Relaxed structures: Fddd RuAl2(111) on C2/m As2Te3(001)

4 cells of RuAl2(111) on 3 of As2Te3(001), with [1-10] along [1-30]; the film is strained by +3.5% and −4.4% in the plane and +0.8% along its normal. The learned potential PET-MAD placed the film on the substrate, for up to three pairs of terminations. DFT then relaxed up to 6 Å on each side of the interface, with the rest of the substrate held and the rest of the film rigid, and the same atoms of each slab alone.

The interface (96 Al, 36 As, 48 Ru and 54 Te atoms), relaxed in r2SCAN+rVV10:
234
Lattice="-6.0325 -7.3267 0 6.0325 -7.3267 0 0 0 64.8" pbc="T T F"
As -1.996 -7.676 6.622
As 2.025 -7.676 6.622
As 0.014 -0.349 6.622
Te 0.003 -12.551 7.469
Te -2.008 -5.224 7.469
Te 2.014 -5.224 7.469
Te -4.007 -8.746 8.059
Te 0.014 -8.746 8.059
Te 4.036 -8.746 8.059
As -4.025 -6.027 9.438
As -0.003 -6.027 9.438
As 4.018 -6.027 9.438
Te -2.01 -10.848 10.535
Te 2.012 -10.848 10.535
Te 0.001 -3.521 10.535
Te -0.002 -14.357 11.191
Te -2.012 -7.03 11.191
Te 2.009 -7.03 11.191
As 0 -11.829 12.287
As -2.011 -4.503 12.287
As 2.011 -4.503 12.287
Te -4.022 -9.211 13.747
Te 0 -9.211 13.747
Te 4.022 -9.211 13.747
Te -4.022 -5.407 14.218
Te 0 -5.407 14.218
Te 4.022 -5.407 14.218
As -2.011 -10.3 15.245
As 2.011 -10.3 15.245
As 0 -2.974 15.245
As 0 -14.109 16.498
As -2.011 -6.782 16.498
As 2.011 -6.782 16.498
Te 0 -11.675 17.525
Te -2.011 -4.349 17.525
Te 2.011 -4.349 17.525
Te -4.022 -7.872 17.996
Te 0 -7.872 17.996
Te 4.022 -7.872 17.996
As -4.022 -5.253 19.456
As 0 -5.253 19.456
As 4.022 -5.253 19.456
Te -2.011 -10.048 20.541
Te 2.011 -10.048 20.541
Te 0 -2.721 20.541
Te 0 -13.552 21.191
Te -2.011 -6.225 21.191
Te 2.011 -6.225 21.191
As 0 -11.02 22.277
As -2.011 -3.693 22.277
As 2.011 -3.693 22.277
Te -4.022 -8.401 23.736
Te 0 -8.401 23.736
Te 4.022 -8.401 23.736
Te -2.011 -11.924 24.208
Te 2.011 -11.924 24.208
Te 0 -4.597 24.208
As -2.011 -9.491 25.234
As 2.011 -9.491 25.234
As 0 -2.164 25.234
As 0 -13.299 26.488
As -2.011 -5.972 26.488
As 2.011 -5.972 26.488
Te 0 -10.866 27.514
Te -2.011 -3.539 27.514
Te 2.011 -3.539 27.514
Te -4.022 -7.062 27.986
Te 0 -7.062 27.986
Te 4.022 -7.062 27.986
As -2.011 -11.77 29.446
As 2.011 -11.77 29.446
As 0 -4.443 29.446
Te -0.068 -1.926 30.552
Te 1.961 -9.296 30.697
Te -1.978 -9.315 30.89
Te 1.971 -5.489 31.009
Te -0.026 -12.835 31.157
Te -1.948 -5.336 31.275
As -1.958 -2.851 32.196
As 0.018 -10.48 32.38
As 2.117 -2.93 32.529
Te -4.434 -7.851 33.916
Te 3.301 -6.839 33.891
Te -2.138 -11.441 34.337
Te 0.138 -7.765 34.481
Te -3.926 -4.79 34.504
Te 0.032 -3.699 35.087
As 2.14 -9.423 35.388
As -1.712 -8.825 36.269
As 5.618 -7.173 36.423
Al -1.731 -5.041 36.415
Al -4.22 -8.635 36.49
Al 3.084 -6.811 36.537
Al 0.281 -10.629 36.605
Al 3.231 -3.985 37.206
Al -1.305 -2.22 37.152
Al 0.38 -7.382 37.278
Al -4.221 -5.657 37.305
Ru -0.68 -12.525 37.837
Ru 2.337 -8.878 37.805
Ru -2.158 -6.997 37.835
Ru 0.888 -3.276 37.791
Ru -0.765 -9.492 38.611
Ru 2.229 -5.905 38.627
Ru -5.265 -7.67 38.655
Ru -2.302 -4.054 38.657
Al 4.255 -7.421 38.926
Al -0.25 -5.448 38.851
Al 1.263 -11.01 38.993
Al -3.277 -9.216 38.953
Al -1.9 -11.602 39.816
Al 1.138 -7.96 39.836
Al -0.367 -2.444 39.772
Al -3.415 -6.133 39.859
Al 0.082 -13.165 40.245
Al -1.384 -7.63 40.237
Al 1.597 -4.017 40.216
Al 3.136 -9.516 40.252
Al 0.04 -10.179 41.096
Al -4.474 -8.354 41.087
Al 3.069 -6.505 41.062
Al -1.448 -4.684 41.054
Ru -2.423 -9.747 41.432
Ru 5.107 -7.923 41.429
Ru 0.588 -6.089 41.442
Ru 2.089 -11.58 41.451
Ru -1.001 -12.278 42.323
Ru 2.015 -8.615 42.323
Ru -2.509 -6.784 42.323
Ru 0.507 -3.12 42.323
Al -0.453 -8.184 42.664
Al -4.978 -6.353 42.664
Al 2.563 -4.521 42.664
Al -1.962 -2.689 42.664
Al 0.976 -10.705 43.546
Al -3.548 -8.873 43.546
Al 3.993 -7.041 43.546
Al -0.532 -5.21 43.546
Al -1.548 -10.406 43.92
Al 1.468 -6.743 43.92
Al -3.057 -4.911 43.92
Al -0.04 -1.248 43.92
Al -0.122 -12.924 44.803
Al 2.894 -9.261 44.803
Al -1.63 -7.429 44.803
Al 1.386 -3.766 44.803
Ru 0.427 -8.828 45.142
Ru -4.098 -6.997 45.142
Ru 3.443 -5.165 45.142
Ru -1.081 -3.333 45.142
Ru 1.871 -11.361 46.026
Ru -2.653 -9.529 46.026
Ru 4.888 -7.697 46.026
Ru 0.363 -5.866 46.026
Al -0.597 -10.93 46.367
Al 2.419 -7.267 46.367
Al -2.105 -5.435 46.367
Al 0.911 -1.772 46.367
Al 0.833 -13.45 47.25
Al 3.849 -9.787 47.25
Al -0.675 -7.955 47.25
Al 2.341 -4.292 47.25
Al 1.324 -9.488 47.624
Al -3.2 -7.657 47.624
Al 4.341 -5.825 47.624
Al -0.184 -3.993 47.624
Al -1.773 -10.175 48.506
Al 1.243 -6.512 48.506
Al -3.282 -4.68 48.506
Al -0.265 -1.017 48.506
Ru 0.283 -11.574 48.846
Ru 3.3 -7.911 48.846
Ru -1.225 -6.079 48.846
Ru 1.791 -2.416 48.846
Ru 0.22 -8.611 49.73
Ru -4.304 -6.78 49.73
Ru 3.236 -4.948 49.73
Ru -1.288 -3.116 49.73
Al -0.74 -13.676 50.07
Al 2.276 -10.012 50.07
Al -2.248 -8.181 50.07
Al 0.768 -4.517 50.07
Al -0.818 -10.701 50.953
Al 2.198 -7.038 50.953
Al -2.326 -5.206 50.953
Al 0.69 -1.543 50.953
Al 1.181 -12.234 51.327
Al -3.343 -10.402 51.327
Al 4.197 -8.571 51.327
Al -0.327 -6.739 51.327
Al 1.099 -9.257 52.209
Al -3.425 -7.426 52.209
Al 4.116 -5.594 52.209
Al -0.409 -3.762 52.209
Ru 0.14 -14.32 52.549
Ru 3.156 -10.656 52.549
Ru -1.368 -8.825 52.549
Ru 1.648 -5.161 52.549
Ru 0.053 -11.356 53.406
Ru 3.069 -7.693 53.406
Ru -1.455 -5.861 53.406
Ru 1.561 -2.198 53.406
Al -2.421 -10.935 53.794
Al 0.595 -7.272 53.794
Al -3.929 -5.44 53.794
Al -0.913 -1.777 53.794
Al 2.024 -9.795 54.649
Al -2.5 -7.963 54.649
Al 5.04 -6.132 54.649
Al 0.516 -4.3 54.649
Al -0.5 -9.493 55.071
Al -5.024 -7.662 55.071
Al 2.516 -5.83 55.071
Al -2.008 -3.998 55.071
Al 0.845 -11.934 55.868
Al -3.679 -10.103 55.868
Al 3.861 -8.271 55.868
Al -0.663 -6.439 55.868
Ru -1.62 -11.579 56.175
Ru 1.397 -7.916 56.175
Ru -3.128 -6.084 56.175
Ru -0.111 -2.421 56.175
Ru -0.131 -14.142 57.117
Ru 2.885 -10.479 57.117
Ru -1.639 -8.647 57.117
Ru 1.377 -4.984 57.117
Al 0.456 -9.897 57.611
Al -4.068 -8.065 57.611
Al 3.472 -6.234 57.611
Al -1.052 -4.402 57.611
Al 1.684 -12.501 58.169
Al -2.84 -10.669 58.169
Al 4.701 -8.838 58.169
Al 0.176 -7.006 58.169

The strained slab of Fddd RuAl2(111) alone (96 Al and 48 Ru atoms), relaxed in r2SCAN+rVV10:
144
Lattice="-6.0325 -7.3267 0 6.0325 -7.3267 0 0 0 34.56" pbc="T T F"
Al 0.475 -10.49 6.547
Al -4.05 -8.659 6.547
Al 3.491 -6.827 6.547
Al -1.034 -4.995 6.547
Al 0.162 -7.604 7.112
Al -4.362 -5.772 7.112
Al 3.178 -3.941 7.112
Al -1.346 -2.109 7.112
Ru -0.755 -12.509 7.592
Ru 2.261 -8.846 7.592
Ru -2.263 -7.014 7.592
Ru 0.753 -3.351 7.592
Ru -0.772 -9.569 8.528
Ru -5.296 -7.738 8.528
Ru 2.244 -5.906 8.528
Ru -2.28 -4.074 8.528
Al 1.29 -11.038 8.859
Al -3.235 -9.206 8.859
Al 4.306 -7.374 8.859
Al -0.218 -5.543 8.859
Al -1.907 -11.641 9.645
Al 1.109 -7.978 9.645
Al -3.415 -6.146 9.645
Al -0.399 -2.483 9.645
Al 0.102 -13.184 10.077
Al 3.118 -9.52 10.077
Al -1.406 -7.689 10.077
Al 1.61 -4.025 10.077
Al 0.018 -10.202 10.926
Al -4.507 -8.371 10.926
Al 3.034 -6.539 10.926
Al -1.49 -4.707 10.926
Ru 2.071 -11.609 11.298
Ru -2.453 -9.777 11.298
Ru 5.087 -7.945 11.298
Ru 0.563 -6.114 11.298
Ru -1.031 -12.307 12.167
Ru 1.985 -8.643 12.167
Ru -2.539 -6.812 12.167
Ru 0.477 -3.148 12.167
Al -0.483 -8.213 12.508
Al -5.008 -6.381 12.508
Al 2.533 -4.549 12.508
Al -1.991 -2.718 12.508
Al 0.947 -10.733 13.39
Al -3.578 -8.901 13.39
Al 3.963 -7.07 13.39
Al -0.561 -5.238 13.39
Al -1.578 -10.434 13.764
Al 1.438 -6.771 13.764
Al -3.086 -4.939 13.764
Al -0.07 -1.276 13.764
Al -0.152 -12.953 14.647
Al 2.864 -9.289 14.647
Al -1.66 -7.458 14.647
Al 1.356 -3.794 14.647
Ru 0.397 -8.857 14.986
Ru -4.127 -7.025 14.986
Ru 3.413 -5.193 14.986
Ru -1.111 -3.362 14.986
Ru 1.842 -11.389 15.87
Ru -2.683 -9.557 15.87
Ru 4.858 -7.726 15.87
Ru 0.334 -5.894 15.87
Al -0.627 -10.958 16.211
Al 2.39 -7.295 16.211
Al -2.135 -5.463 16.211
Al 0.881 -1.8 16.211
Al 0.803 -13.479 17.094
Al 3.819 -9.815 17.094
Al -0.705 -7.984 17.094
Al 2.311 -4.32 17.094
Al 1.295 -9.516 17.468
Al -3.23 -7.685 17.468
Al 4.311 -5.853 17.468
Al -0.213 -4.021 17.468
Al -1.803 -10.203 18.35
Al 1.213 -6.54 18.35
Al -3.311 -4.708 18.35
Al -0.295 -1.045 18.35
Ru 0.254 -11.602 18.689
Ru 3.27 -7.939 18.689
Ru -1.254 -6.107 18.689
Ru 1.762 -2.444 18.689
Ru 0.19 -8.64 19.574
Ru -4.334 -6.808 19.574
Ru 3.206 -4.976 19.574
Ru -1.318 -3.145 19.574
Al -0.77 -13.704 19.914
Al 2.246 -10.041 19.914
Al -2.278 -8.209 19.914
Al 0.738 -4.546 19.914
Al -0.848 -10.729 20.797
Al 2.168 -7.066 20.797
Al -2.356 -5.234 20.797
Al 0.66 -1.571 20.797
Al 1.151 -12.262 21.171
Al -3.373 -10.43 21.171
Al 4.167 -8.599 21.171
Al -0.357 -6.767 21.171
Al 1.07 -9.285 22.053
Al -3.455 -7.454 22.053
Al 4.086 -5.622 22.053
Al -0.438 -3.79 22.053
Ru 0.11 -14.348 22.393
Ru 3.126 -10.685 22.393
Ru -1.398 -8.853 22.393
Ru 1.618 -5.19 22.393
Ru 0.023 -11.385 23.25
Ru 3.039 -7.721 23.25
Ru -1.485 -5.89 23.25
Ru 1.531 -2.226 23.25
Al -2.451 -10.964 23.638
Al 0.565 -7.3 23.638
Al -3.959 -5.469 23.638
Al -0.943 -1.805 23.638
Al 1.994 -9.823 24.493
Al -2.53 -7.992 24.493
Al 5.011 -6.16 24.493
Al 0.486 -4.328 24.493
Al -0.53 -9.521 24.915
Al -5.054 -7.69 24.915
Al 2.487 -5.858 24.915
Al -2.038 -4.026 24.915
Al 0.815 -11.962 25.712
Al -3.709 -10.131 25.712
Al 3.832 -8.299 25.712
Al -0.693 -6.468 25.712
Ru -1.649 -11.607 26.019
Ru 1.367 -7.944 26.019
Ru -3.157 -6.112 26.019
Ru -0.141 -2.449 26.019
Ru -0.161 -14.17 26.96
Ru 2.855 -10.507 26.96
Ru -1.669 -8.675 26.96
Ru 1.347 -5.012 26.96
Al 0.426 -9.925 27.455
Al -4.098 -8.094 27.455
Al 3.442 -6.262 27.455
Al -1.082 -4.43 27.455
Al 1.655 -12.529 28.013
Al -2.87 -10.697 28.013
Al 4.671 -8.866 28.013
Al 0.146 -7.034 28.013
